Relaxed point defects in Sr2CdP2 (Cmc21)

Each is one defect in a periodic cell, named by the atoms that it adds and removes. Nearby atoms may have rearranged, and its site needn't be the most stable one. Unless it was free, the lattice is the bulk crystal's, which may come from another functional.

One P vacancy (Cd10P19Sr20, charge -3, atomic moments summing to 0.5 μB), loosely relaxed in r2SCAN+rVV10:
49
Lattice="-2.1648 -8.2477 -7.4792 2.1648 -8.2477 7.4792 -8.6593 0 7.4792" pbc="T T T"
Sr -2.138 -8.756 -3.694
Cd -4.079 -6.346 -2.545
P -4.311 -9.345 -1.494
Sr -2.161 -11.593 -1.201
Sr -2.162 -7.465 -0.119
Sr 0 -15.892 -0.002
Sr -6.443 -7.61 -0.029
Cd -0.047 -9.861 1.098
Cd -4.301 -9.844 1.136
Cd -8.624 -9.805 1.166
Cd -2.155 -1.631 1.169
P -2.157 -11.179 1.822
P -6.471 -11.126 1.895
P -4.356 -2.856 1.931
P 0.053 -2.86 1.913
P -2.153 -15.51 2.124
P -8.638 -7.241 2.139
P -0.012 -7.282 2.23
P -4.317 -7.249 2.244
Sr -2.159 -4.9 2.534
Sr -4.295 -13.169 2.567
Sr 0.025 -13.128 2.716
Sr -6.552 -4.882 2.664
Sr -2.165 -8.931 3.745
Sr -6.562 -8.769 3.78
Sr -4.238 -0.5 3.791
Cd -6.542 -14.942 4.892
Cd -4.284 -6.661 4.917
Cd -0.014 -6.705 4.891
Cd -8.889 -6.322 4.974
P -8.699 -13.653 5.527
P -4.41 -13.653 5.512
P -6.403 -5.402 5.624
P -2.132 -5.392 5.585
P -6.492 -1.076 5.933
P -0.003 -9.364 5.954
P -8.67 -9.342 5.965
P -4.311 -9.312 5.955
Sr -6.53 -11.624 6.256
Sr -4.298 -3.354 6.314
Sr -2.161 -11.698 6.408
Sr -8.684 -3.424 6.39
Sr -6.546 -7.675 7.454
Sr -2.157 -7.682 7.477
Cd -4.339 -9.83 8.659
P -6.504 -11.136 9.229
P -4.348 -7.257 9.682
Sr -6.488 -4.917 10.016
Sr -6.519 -8.943 11.229

One P vacancy (Cd10P19Sr20, charge +1), relaxed in r2SCAN+rVV10:
49
Lattice="-2.1648 -8.2477 -7.4792 2.1648 -8.2477 7.4792 -8.6593 0 7.4792" pbc="T T T"
Sr -2.149 -8.919 -3.739
Cd -4.198 -6.647 -2.588
P -4.305 -9.244 -1.506
Sr -2.152 -11.604 -1.148
Sr 0.001 -15.935 0.007
Sr -6.474 -7.641 0.013
Sr -2.161 -7.627 0.014
Cd -8.643 -9.846 1.16
Cd -4.324 -9.834 1.177
Cd 0.001 -9.831 1.169
Cd -2.163 -1.616 1.155
P -6.477 -11.128 1.844
P -4.325 -2.888 1.829
P 0.008 -2.922 1.78
P -2.146 -11.134 1.854
P -2.143 -15.493 2.226
P -8.675 -7.238 2.222
P -4.318 -7.219 2.225
P -0.019 -7.222 2.228
Sr 0.01 -13.183 2.46
Sr -4.317 -13.146 2.558
Sr -6.5 -4.899 2.556
Sr -2.164 -4.876 2.651
Sr -2.17 -8.851 3.757
Sr -6.513 -8.839 3.76
Sr -4.307 -0.602 3.763
Cd -6.48 -14.921 4.907
Cd -4.346 -6.655 4.907
Cd -0.002 -6.661 4.903
Cd -8.806 -6.592 4.895
P -4.26 -13.652 5.544
P -8.654 -13.638 5.604
P -6.545 -5.355 5.561
P -2.172 -5.373 5.611
P -8.669 -9.251 5.976
P -4.34 -9.257 5.974
P -0.001 -9.335 5.953
P -6.482 -1.023 5.961
Sr -6.482 -11.605 6.313
Sr -2.258 -11.539 6.32
Sr -4.318 -3.36 6.306
Sr -8.581 -3.306 6.269
Sr -2.162 -7.653 7.505
Sr -6.519 -7.61 7.495
Cd -4.345 -9.819 8.671
P -6.497 -11.137 9.329
P -4.326 -7.236 9.711
Sr -6.477 -4.896 10.059
Sr -6.497 -8.84 11.22

One P vacancy (Cd10P19Sr20, charge -1), relaxed in r2SCAN+rVV10:
49
Lattice="-2.1648 -8.2477 -7.4792 2.1648 -8.2477 7.4792 -8.6593 0 7.4792" pbc="T T T"
Sr -2.141 -8.826 -3.717
Cd -4.157 -6.384 -2.504
P -4.293 -9.292 -1.503
Sr -2.155 -11.616 -1.14
Sr -2.155 -7.522 -0.122
Sr 0 -15.905 0.002
Sr -6.459 -7.634 -0.024
Cd -4.291 -9.835 1.146
Cd -0.03 -9.845 1.142
Cd -2.16 -1.609 1.143
Cd -8.633 -9.824 1.15
P -4.326 -2.881 1.849
P 0.015 -2.902 1.799
P -2.146 -11.176 1.873
P -6.469 -11.122 1.856
P -2.147 -15.507 2.184
P -8.645 -7.262 2.186
P -4.295 -7.23 2.209
P -0.03 -7.235 2.203
Sr -4.319 -13.154 2.592
Sr -6.498 -4.917 2.593
Sr 0.005 -13.189 2.714
Sr -2.164 -4.879 2.651
Sr -2.17 -8.888 3.736
Sr -6.524 -8.813 3.772
Sr -4.254 -0.551 3.781
Cd -6.534 -14.931 4.894
Cd -4.283 -6.664 4.905
Cd -0.018 -6.697 4.88
Cd -8.809 -6.44 4.967
P -8.706 -13.665 5.535
P -4.438 -13.636 5.555
P -6.397 -5.384 5.561
P -2.132 -5.402 5.607
P -0.004 -9.386 5.931
P -6.48 -1.053 5.931
P -8.663 -9.311 5.983
P -4.34 -9.285 5.972
Sr -6.568 -11.627 6.322
Sr -2.317 -11.607 6.323
Sr -8.557 -3.357 6.274
Sr -4.286 -3.351 6.315
Sr -2.16 -7.675 7.498
Sr -6.521 -7.629 7.459
Cd -4.356 -9.834 8.683
P -6.513 -11.156 9.34
P -4.331 -7.254 9.69
Sr -6.479 -4.903 10.019
Sr -6.509 -8.855 11.21

One P vacancy (Cd10P19Sr20, charge -2, atomic moments summing to 0.2 μB), loosely relaxed in r2SCAN+rVV10:
49
Lattice="-2.1648 -8.2477 -7.4792 2.1648 -8.2477 7.4792 -8.6593 0 7.4792" pbc="T T T"
Sr -2.143 -8.76 -3.715
Cd -4.141 -6.38 -2.559
P -4.289 -9.287 -1.499
Sr -2.156 -11.592 -1.183
Sr -2.161 -7.387 -0.132
Sr -0.006 -15.916 -0.006
Sr -6.457 -7.624 -0.033
Cd -4.279 -9.827 1.133
Cd -0.049 -9.839 1.115
Cd -2.162 -1.65 1.149
Cd -8.618 -9.807 1.163
P -2.146 -11.188 1.845
P -6.458 -11.121 1.859
P -4.358 -2.86 1.932
P 0.056 -2.856 1.897
P -2.161 -15.522 2.128
P -8.631 -7.251 2.145
P -0.01 -7.262 2.217
P -4.312 -7.242 2.225
Sr -2.152 -4.886 2.542
Sr -4.313 -13.161 2.567
Sr -6.515 -4.908 2.629
Sr 0.002 -13.197 2.693
Sr -2.169 -8.917 3.737
Sr -6.532 -8.801 3.774
Sr -4.256 -0.515 3.79
Cd -6.544 -14.935 4.9
Cd -4.278 -6.666 4.907
Cd -0.02 -6.699 4.882
Cd -8.825 -6.415 4.949
P -8.706 -13.657 5.541
P -4.427 -13.642 5.531
P -6.401 -5.394 5.587
P -2.134 -5.392 5.594
P -0.003 -9.397 5.937
P -6.5 -1.072 5.933
P -8.668 -9.292 5.977
P -4.323 -9.313 5.972
Sr -6.55 -11.621 6.298
Sr -4.293 -3.338 6.297
Sr -2.208 -11.69 6.422
Sr -8.647 -3.433 6.401
Sr -6.519 -7.653 7.46
Sr -2.161 -7.69 7.479
Cd -4.355 -9.835 8.694
P -6.523 -11.158 9.306
P -4.346 -7.249 9.689
Sr -6.48 -4.9 10.03
Sr -6.513 -8.898 11.224

One interstitial P atom (Cd10P21Sr20, charge +1), relaxed in r2SCAN+rVV10:
51
Lattice="-2.1648 -8.2477 -7.4792 2.1648 -8.2477 7.4792 -8.6593 0 7.4792" pbc="T T T"
Sr -2.17 -8.918 -3.721
Cd -4.353 -6.704 -2.649
P -2.218 -5.368 -2.162
P -4.32 -9.267 -1.528
Sr -2.202 -11.558 -1.127
Sr -6.481 -7.675 -0.008
Sr -2.155 -7.419 -0.01
Cd -0.013 -9.907 1.028
P -0.041 -5.257 1.046
Cd -8.619 -9.919 1.148
Cd -4.272 -9.784 1.149
Cd -2.197 -1.676 1.12
P -4.401 -2.857 1.728
P -6.419 -11.109 1.853
P -2.139 -11.093 1.872
P 0.001 -3.129 1.878
P -2.158 -15.61 2.187
P -8.692 -7.347 2.166
P -4.317 -7.227 2.209
Sr -0.013 -13.21 2.365
P -0.009 -7.021 2.43
Sr -6.523 -4.923 2.393
Sr -4.289 -13.174 2.517
Sr -2.439 -4.82 2.799
Sr -6.477 -8.812 3.743
Sr -4.359 -0.66 3.738
Sr -2.177 -8.816 3.769
Cd -8.677 -6.643 4.787
Cd -4.331 -6.675 4.934
Cd -6.484 -14.927 4.98
Cd 0.005 -6.584 5.112
P -6.482 -5.342 5.34
P -4.333 -13.631 5.558
P -2.199 -5.369 5.739
P -8.636 -13.59 5.763
P 0.007 -9.262 5.929
P -8.663 -9.188 5.969
P -4.358 -9.227 5.958
P -6.505 -1.069 5.965
Sr -8.683 -3.432 6.124
Sr -2.165 -11.621 6.201
Sr -6.453 -11.554 6.297
Sr -4.367 -3.382 6.351
Sr -8.654 -15.97 7.484
Sr -2.192 -7.712 7.529
Sr -6.549 -7.413 7.496
Cd -4.419 -9.783 8.602
P -6.529 -11.094 9.32
P -4.345 -7.22 9.743
Sr -6.262 -4.837 10.286
Sr -6.482 -8.827 11.239

One interstitial P atom (Cd10P21Sr20, charge +3), relaxed in r2SCAN+rVV10:
51
Lattice="-2.1648 -8.2477 -7.4792 2.1648 -8.2477 7.4792 -8.6593 0 7.4792" pbc="T T T"
Sr -2.169 -8.938 -3.693
Cd -4.34 -6.709 -2.59
P -2.204 -5.388 -2.046
P -4.314 -9.276 -1.484
Sr -2.213 -11.583 -1.091
Sr -6.458 -7.663 0.03
Sr -2.159 -7.551 0.004
Cd 0 -10.002 1.022
P -0.006 -5.189 0.99
Cd -8.584 -9.867 1.144
Cd -2.227 -1.623 1.098
Cd -4.273 -9.796 1.192
P -6.423 -11.091 1.85
P 0.012 -3.144 1.845
P -4.387 -2.852 1.776
P -2.138 -11.079 1.918
P -2.133 -15.598 2.239
P -8.665 -7.345 2.229
P -4.294 -7.231 2.271
P 0.022 -6.86 2.352
Sr -0.005 -13.208 2.46
Sr -6.525 -4.897 2.475
Sr -4.277 -13.158 2.576
Sr -2.469 -4.794 2.809
Sr -6.479 -8.856 3.792
Sr -2.165 -8.818 3.828
Sr -4.341 -0.648 3.782
Cd -8.679 -6.681 4.862
Cd -6.468 -14.929 5.023
Cd -4.331 -6.693 4.975
Cd 0.018 -6.554 5.121
P -6.497 -5.385 5.458
P -4.319 -13.639 5.59
P -2.198 -5.37 5.71
P -8.628 -13.583 5.768
P 0.017 -9.217 5.948
P -8.654 -9.235 5.993
P -4.331 -9.241 5.999
P -6.504 -1.052 5.994
Sr -8.698 -3.367 6.052
Sr -2.174 -11.618 6.238
Sr -6.427 -11.586 6.351
Sr -4.362 -3.373 6.364
Sr -8.642 -15.934 7.527
Sr -6.497 -7.549 7.498
Sr -2.204 -7.656 7.563
Cd -4.38 -9.797 8.654
P -6.519 -11.082 9.39
P -4.362 -7.216 9.79
Sr -6.194 -4.803 10.333
Sr -6.474 -8.792 11.28

One interstitial P atom (Cd10P21Sr20, charge -3), relaxed in r2SCAN+rVV10:
51
Lattice="-2.1648 -8.2477 -7.4792 2.1648 -8.2477 7.4792 -8.6593 0 7.4792" pbc="T T T"
Sr -2.089 -8.859 -3.744
Cd -4.297 -6.767 -2.629
P -2.147 -5.455 -2.048
P -4.352 -9.494 -1.722
Sr -2.011 -11.624 -1.084
Sr -6.699 -7.65 -0.246
Sr -0.016 -15.974 -0.054
Sr -2.059 -7.481 0.147
Cd -4.324 -9.951 0.987
Cd 0.102 -9.897 1.098
Cd -2.083 -1.664 1.08
Cd -8.629 -9.81 1.233
P -4.656 -7.384 1.543
P -4.313 -2.812 1.745
P 0.066 -2.886 1.793
P -2.113 -11.122 1.858
P -6.511 -11.128 1.972
P 0.175 -7.465 2.138
P -2.117 -15.572 2.186
Sr -4.326 -13.213 2.24
P -8.64 -7.251 2.174
Sr 0.037 -13.218 2.424
Sr -6.263 -4.979 2.553
P -3.397 -6.406 2.928
Sr -2.136 -3.96 3.541
Sr -6.308 -8.713 3.687
Sr -4.369 -0.606 3.698
Sr -1.988 -8.821 3.759
Cd -0.103 -6.092 4.667
Cd -6.514 -14.905 4.795
Cd -8.621 -6.716 4.851
P -4.279 -13.653 5.328
Cd -4.155 -6.557 5.348
P -6.519 -5.404 5.557
P -8.48 -13.631 5.764
P -8.587 -9.298 5.858
P -4.259 -9.274 5.943
P -6.561 -1.111 5.91
P 0.035 -9.426 5.952
Sr -2.119 -11.702 6.241
Sr -6.377 -11.602 6.197
Sr -8.691 -3.447 6.31
P -2.268 -5.216 6.504
Sr -4.512 -3.347 6.512
Sr -2.072 -7.863 7.543
Sr -6.477 -7.668 7.466
Cd -4.363 -9.871 8.62
P -6.405 -11.286 9.272
P -4.354 -7.302 9.686
Sr -6.572 -4.942 10.171
Sr -6.526 -8.949 11.22

One interstitial P atom (Cd10P21Sr20, charge +2, atomic moments summing to 0.5 μB), relaxed in r2SCAN+rVV10:
51
Lattice="-2.1648 -8.2477 -7.4792 2.1648 -8.2477 7.4792 -8.6593 0 7.4792" pbc="T T T"
Sr -2.164 -8.925 -3.69
Cd -4.342 -6.707 -2.602
P -2.207 -5.377 -2.078
P -4.311 -9.272 -1.495
Sr -2.206 -11.57 -1.095
Sr -6.463 -7.671 0.023
Sr -2.159 -7.498 0.002
Cd -0.001 -9.972 1.031
P -0.015 -5.229 1.042
Cd -2.208 -1.647 1.122
Cd -8.598 -9.892 1.157
Cd -4.269 -9.791 1.182
P -4.391 -2.852 1.77
P -6.415 -11.1 1.865
P -2.135 -11.087 1.911
P 0.01 -3.138 1.877
P -2.144 -15.603 2.227
P -8.671 -7.344 2.213
P -4.294 -7.226 2.255
Sr -0.004 -13.211 2.441
P 0.005 -6.931 2.41
Sr -6.519 -4.91 2.459
Sr -4.278 -13.166 2.568
Sr -2.458 -4.796 2.827
Sr -6.472 -8.837 3.784
Sr -2.167 -8.819 3.819
Sr -4.347 -0.654 3.78
Cd -8.672 -6.66 4.843
Cd -6.469 -14.926 5.017
Cd -4.328 -6.683 4.966
Cd 0.018 -6.562 5.132
P -6.486 -5.36 5.422
P -4.32 -13.633 5.591
P -2.196 -5.367 5.737
P -8.625 -13.582 5.78
P -8.655 -9.213 5.994
P -4.339 -9.233 5.993
P 0.017 -9.238 5.952
P -6.504 -1.057 5.995
Sr -8.685 -3.394 6.1
Sr -2.166 -11.616 6.236
Sr -6.43 -11.566 6.337
Sr -4.359 -3.37 6.368
Sr -8.644 -15.943 7.523
Sr -6.512 -7.495 7.5
Sr -2.193 -7.683 7.557
Cd -4.393 -9.79 8.644
P -6.519 -11.088 9.375
P -4.353 -7.215 9.779
Sr -6.213 -4.81 10.333
Sr -6.471 -8.81 11.278

One interstitial Sr atom (Cd10P20Sr21, charge +2), relaxed in r2SCAN+rVV10:
51
Lattice="-2.1648 -8.2477 -7.4792 2.1648 -8.2477 7.4792 -8.6593 0 7.4792" pbc="T T T"
Sr -2.098 -8.958 -3.695
Cd -4.202 -6.714 -2.454
P -2.082 -5.428 -1.795
P -4.288 -9.334 -1.531
Sr -2.168 -11.684 -1.133
Sr -2.116 -7.792 0.05
Sr -6.447 -7.823 0.055
Cd -8.583 -10.013 1.128
Cd -4.308 -9.997 1.132
Cd 0.034 -9.968 1.216
Cd -2.091 -1.667 1.278
P -2.107 -11.225 1.841
P 0.055 -2.974 1.845
P -6.442 -11.214 2.001
P -4.28 -2.865 2.054
P -4.281 -7.368 2.219
P -2.075 -15.479 2.279
P -8.603 -7.344 2.27
P 0.044 -7.334 2.3
Sr -6.497 -5.062 2.441
Sr -2.074 -5.069 2.456
Sr 0.085 -13.219 2.617
Sr -4.137 -13.082 2.883
Sr -4.286 -0.302 3.721
Sr -2.104 -9.011 3.789
Sr -6.464 -8.941 3.807
Cd -4.271 -6.84 4.797
Cd -8.627 -6.745 4.924
Cd 0.046 -6.788 4.978
Cd -6.497 -14.913 5.055
Sr -4.288 -3.147 5.145
P -6.401 -5.47 5.556
P -2.174 -5.456 5.55
P -8.667 -13.693 5.754
P -4.268 -13.716 5.759
P -6.434 -1.064 5.943
P -8.629 -9.38 5.993
P 0.067 -9.375 6.03
P -4.262 -9.339 6.039
Sr -8.578 -3.427 6.313
Sr -6.457 -11.672 6.376
Sr -2.093 -11.686 6.475
Sr -6.578 -7.827 7.523
Sr -1.994 -7.795 7.512
Sr -8.593 -16.005 7.581
Sr -4.293 -5.155 7.628
Cd -4.284 -9.877 8.707
P -6.421 -11.177 9.365
P -4.328 -7.18 9.734
Sr -6.585 -4.917 10.336
Sr -6.44 -8.927 11.288

One interstitial Sr atom (Cd10P20Sr21, charge +1, atomic moments summing to 0.4 μB), relaxed in r2SCAN+rVV10:
51
Lattice="-2.1648 -8.2477 -7.4792 2.1648 -8.2477 7.4792 -8.6593 0 7.4792" pbc="T T T"
Sr -2.103 -8.971 -3.688
Cd -4.213 -6.734 -2.436
P -2.089 -5.431 -1.793
P -4.304 -9.359 -1.512
Sr -2.174 -11.674 -1.129
Sr -6.455 -7.857 0.068
Sr -2.124 -7.808 0.055
Cd -8.539 -10.101 1.127
Cd -4.326 -10.017 1.18
Cd 0.046 -9.959 1.203
Cd -2.102 -1.661 1.275
P -2.1 -11.23 1.845
P 0.051 -2.982 1.865
P -4.294 -2.862 2.025
P -6.419 -11.223 2.19
P -4.272 -7.364 2.229
P -2.071 -15.496 2.287
P -8.611 -7.366 2.27
P 0.047 -7.331 2.303
Sr -6.506 -5.072 2.396
Sr -2.064 -5.071 2.447
Sr 0.086 -13.228 2.603
Sr -4.143 -13.102 2.915
Sr -4.342 -0.274 3.707
Sr -2.096 -9.018 3.792
Sr -6.462 -8.888 3.844
Cd -4.257 -6.836 4.832
Cd -8.639 -6.738 4.926
Cd -6.509 -14.915 5.043
Cd 0.041 -6.787 5.002
Sr -4.289 -3.147 5.059
P -6.408 -5.472 5.503
P -2.185 -5.42 5.534
P -8.684 -13.692 5.808
P -4.257 -13.737 5.808
P -8.632 -9.366 6.004
P -4.251 -9.39 5.995
P 0.07 -9.373 6.032
P -6.423 -1.089 5.953
Sr -6.445 -11.664 6.327
Sr -8.551 -3.429 6.329
Sr -2.084 -11.683 6.459
Sr -6.536 -7.794 7.512
Sr -2.042 -7.766 7.497
Sr -8.577 -16.042 7.588
Sr -4.318 -4.977 7.597
Cd -4.291 -9.889 8.658
P -6.422 -11.177 9.351
P -4.317 -7.134 9.601
Sr -6.57 -4.939 10.378
Sr -6.41 -8.906 11.274

P in place of one Sr atom (Cd10P21Sr19, charge +1), relaxed in r2SCAN+rVV10:
50
Lattice="-2.1648 -8.2477 -7.4792 2.1648 -8.2477 7.4792 -8.6593 0 7.4792" pbc="T T T"
Sr -2.168 -8.788 -3.747
Cd -4.36 -6.667 -2.571
P -2.169 -5.367 -2.009
P -4.416 -9.272 -1.487
Sr -2.207 -11.576 -1.16
Sr -2.178 -7.626 -0.022
Sr -6.524 -7.592 0.085
Cd -0.002 -9.884 1.14
Cd -4.335 -9.839 1.178
Cd -8.751 -9.736 1.266
Cd -2.063 -1.482 1.255
P -2.143 -11.141 1.844
P -4.295 -2.841 1.79
P -6.519 -11.123 1.852
P 0.012 -2.922 1.912
Sr 0.007 -13.418 2.209
P -4.293 -7.24 2.241
P -0.005 -7.215 2.19
P -2.285 -15.501 2.318
P -8.558 -7.244 2.308
Sr -4.297 -13.106 2.595
Sr -6.469 -4.892 2.601
Sr -2.204 -4.86 2.559
Sr -2.14 -8.851 3.726
Sr -6.461 -8.881 3.772
Sr -4.366 -0.636 3.759
Cd -6.406 -14.807 4.784
Cd -0.081 -6.548 4.77
Cd -4.323 -6.669 4.912
Cd -8.628 -6.64 4.888
P -4.328 -13.581 5.619
P -6.48 -5.345 5.63
P -2.185 -5.345 5.584
P -8.664 -14.007 5.846
P -8.657 -9.325 5.965
P -4.236 -9.268 5.968
P 0.321 -9.012 6.099
P -6.797 -0.777 6.098
Sr -2.15 -11.658 6.31
Sr -6.48 -11.616 6.343
Sr -8.683 -3.403 6.367
Sr -4.314 -3.402 6.393
Sr -6.491 -7.676 7.481
Sr -2.126 -7.599 7.537
Cd -4.32 -9.863 8.614
P -6.482 -11.147 9.311
P -4.341 -7.21 9.686
Sr -6.484 -4.911 10.025
Sr -6.496 -8.835 11.154
P -6.491 -7.856 14.332

P in place of one Sr atom (Cd10P21Sr19, charge +3), loosely relaxed in r2SCAN+rVV10:
50
Lattice="-2.1648 -8.2477 -7.4792 2.1648 -8.2477 7.4792 -8.6593 0 7.4792" pbc="T T T"
Sr -2.166 -8.778 -3.716
Cd -4.354 -6.666 -2.578
P -2.165 -5.387 -2.009
P -4.421 -9.26 -1.485
Sr -2.235 -11.558 -1.167
Sr -2.186 -7.631 -0.004
Sr -6.517 -7.585 0.081
Cd -0.009 -9.901 1.131
Cd -4.344 -9.832 1.176
Cd -8.758 -9.732 1.33
Cd -2.06 -1.489 1.32
P -6.526 -11.101 1.821
P -2.149 -11.123 1.827
P -4.291 -2.828 1.793
P 0.006 -2.912 1.918
P 0.003 -7.236 2.215
P -2.263 -15.502 2.304
Sr 0.012 -13.355 2.276
P -8.571 -7.24 2.303
P -4.322 -7.24 2.257
Sr -4.277 -13.085 2.572
Sr -6.468 -4.872 2.638
Sr -2.209 -4.859 2.558
Sr -2.171 -8.849 3.717
Sr -6.47 -8.89 3.786
Sr -4.346 -0.613 3.761
Cd -0.1 -6.526 4.749
Cd -6.39 -14.773 4.751
Cd -4.328 -6.674 4.926
Cd -8.615 -6.648 4.898
P -4.323 -13.592 5.592
P -2.181 -5.359 5.589
P -6.473 -5.36 5.672
P -8.659 -14.069 5.88
P -8.66 -9.333 5.972
P -4.219 -9.27 5.981
P -6.84 -0.745 6.137
P 0.365 -8.978 6.159
Sr -2.164 -11.69 6.317
Sr -6.453 -11.616 6.35
Sr -8.689 -3.445 6.38
Sr -4.29 -3.415 6.372
Sr -6.491 -7.729 7.463
Sr -2.132 -7.607 7.544
Cd -4.312 -9.874 8.621
P -6.483 -11.138 9.309
P -4.348 -7.232 9.71
Sr -6.483 -4.899 9.876
Sr -6.507 -8.836 11.116
P -6.48 -7.872 14.131

P in place of one Sr atom (Cd10P21Sr19, charge -1), relaxed in r2SCAN+rVV10:
50
Lattice="-2.1648 -8.2477 -7.4792 2.1648 -8.2477 7.4792 -8.6593 0 7.4792" pbc="T T T"
Sr -2.086 -8.782 -3.694
Cd -4.227 -6.522 -2.359
P -4.275 -9.272 -1.53
P -2.108 -5.344 -1.537
Sr -2.138 -11.674 -1.28
Sr -2.087 -7.79 0.036
Sr -6.437 -7.734 0.084
Sr 0.025 -15.387 0.211
P -2.27 -13.489 1.146
Cd -8.717 -9.751 1.146
Cd -2.114 -1.54 1.098
Cd -4.277 -9.984 1.155
Cd 0.089 -10.032 1.231
P -6.525 -11.107 1.739
P -4.254 -2.811 1.895
P 0.008 -2.829 1.862
P -2.092 -11.384 1.953
P -4.259 -7.384 2.216
P 0.025 -7.338 2.209
P -8.559 -7.27 2.28
Sr -2.14 -4.955 2.306
P -2.139 -15.294 2.47
Sr -6.485 -4.912 2.535
Sr -4.568 -13.034 2.895
Sr -6.495 -8.909 3.772
Sr -2.098 -8.915 3.793
Sr -4.292 -0.532 3.795
Cd -4.316 -6.693 4.838
Cd 0.044 -6.619 4.826
Cd -8.695 -6.536 4.898
Cd -6.453 -14.908 4.998
P -8.59 -13.534 5.346
P -2.177 -5.34 5.294
P -6.47 -5.375 5.587
P -4.306 -13.607 5.818
P -8.617 -9.332 5.999
P -4.267 -9.24 5.977
P 0.058 -9.108 6.038
P -6.471 -0.957 5.986
Sr -4.297 -3.358 6.212
Sr -8.625 -3.255 6.271
Sr -6.473 -11.614 6.436
Sr -2.114 -11.524 6.371
Sr -6.483 -7.7 7.487
Sr -2.125 -7.359 7.5
Cd -4.252 -9.772 8.669
P -6.36 -11.105 9.385
P -4.283 -7.191 9.726
Sr -6.491 -4.905 9.887
Sr -6.428 -8.811 11.26

P in place of one Sr atom (Cd10P21Sr19, charge -3), relaxed in r2SCAN+rVV10:
50
Lattice="-2.1648 -8.2477 -7.4792 2.1648 -8.2477 7.4792 -8.6593 0 7.4792" pbc="T T T"
Sr -2.163 -8.789 -3.827
Cd -4.322 -6.665 -2.612
P -4.351 -9.332 -1.557
P -2.245 -5.465 -1.646
Sr -2.222 -11.619 -1.402
Sr -2.17 -7.807 -0.008
Sr -6.511 -7.692 -0.021
Cd -0.067 -9.982 0.981
Cd -4.37 -9.958 1.118
Cd -8.814 -9.797 1.064
Cd -2.035 -1.506 1.091
Sr -0.036 -13.655 1.404
P -2.191 -11.278 1.679
P -4.3 -2.923 1.806
P -6.543 -11.196 1.869
P -0.01 -2.969 1.932
P -8.616 -7.339 2.14
P -2.271 -15.556 2.249
P -0.003 -7.384 2.224
P -4.332 -7.334 2.195
Sr -2.179 -5.009 2.449
Sr -4.359 -13.245 2.543
Sr -6.563 -4.876 2.611
Sr -2.131 -9.019 3.688
Sr -6.561 -8.829 3.702
Sr -4.355 -0.672 3.737
Cd -8.773 -6.396 4.669
Cd -4.313 -6.752 4.867
Cd -6.627 -15.102 5.045
Cd 0.064 -6.836 5.051
P -4.391 -13.707 5.517
P -2.172 -5.45 5.505
P -8.696 -13.662 5.611
P -6.463 -5.479 5.604
P -8.7 -9.325 5.848
Sr -6.51 -11.63 5.948
P -4.339 -9.327 5.898
P -6.453 -1.169 5.905
P -0.098 -9.349 5.968
Sr -2.177 -11.676 6.309
Sr -8.698 -3.384 6.327
Sr -4.358 -3.434 6.325
Sr -6.562 -7.763 7.443
Sr -2.18 -7.699 7.468
Cd -4.289 -9.888 8.57
P -6.492 -11.217 8.882
P -4.399 -7.332 9.703
Sr -6.525 -5.021 10.064
P -7.15 -11.997 10.844
Sr -6.548 -9.116 11.224

P in place of one Sr atom (Cd10P21Sr19, charge -5), relaxed in r2SCAN+rVV10:
50
Lattice="-2.1648 -8.2477 -7.4792 2.1648 -8.2477 7.4792 -8.6593 0 7.4792" pbc="T T T"
Sr -2.015 -8.619 -3.916
Cd -4.346 -6.625 -2.58
P -2.259 -5.417 -1.651
P -4.438 -9.173 -1.454
Sr -2.304 -11.429 -1.337
Sr -2.229 -7.713 0.097
Sr -6.693 -7.271 0.215
Cd -8.786 -9.849 0.524
Cd -1.982 -1.404 1.074
Cd -0.083 -9.921 1.226
Cd -4.453 -9.777 1.193
Sr 0.105 -13.672 1.277
P -2.253 -11.155 1.761
P -4.231 -2.833 1.758
P -6.603 -11.018 1.878
P 0.011 -2.85 1.889
P -2.246 -15.456 2.265
P -0.04 -7.271 2.3
P -4.35 -7.189 2.346
Sr -4.36 -13.144 2.548
Sr -2.172 -4.897 2.542
P -8.486 -6.835 2.681
Sr -6.532 -4.506 3.199
Sr -2.182 -8.866 3.773
Sr -6.593 -8.749 3.785
Sr -4.371 -0.651 3.814
Cd -6.603 -14.737 4.959
Cd -4.387 -6.711 5.055
Cd 0.117 -6.701 5.069
Cd -8.644 -6.599 5.216
P -6.426 -2.2 5.175
P -8.799 -13.242 5.39
P -4.334 -13.488 5.479
P -2.151 -5.443 5.581
P -0.107 -9.31 5.92
P -4.334 -9.289 5.982
P -8.734 -9.235 6.013
P -6.452 -5.554 6.146
Sr -6.508 -11.505 6.176
Sr -2.155 -11.595 6.307
Sr -8.802 -3.476 6.412
Sr -4.241 -3.521 6.467
P -7.42 -15.876 7.064
Sr -2.166 -7.701 7.537
Sr -6.525 -7.916 7.698
Cd -4.299 -9.925 8.693
P -6.538 -11.123 9.202
P -4.336 -7.228 9.752
Sr -6.538 -4.904 9.874
Sr -6.401 -8.881 11.466
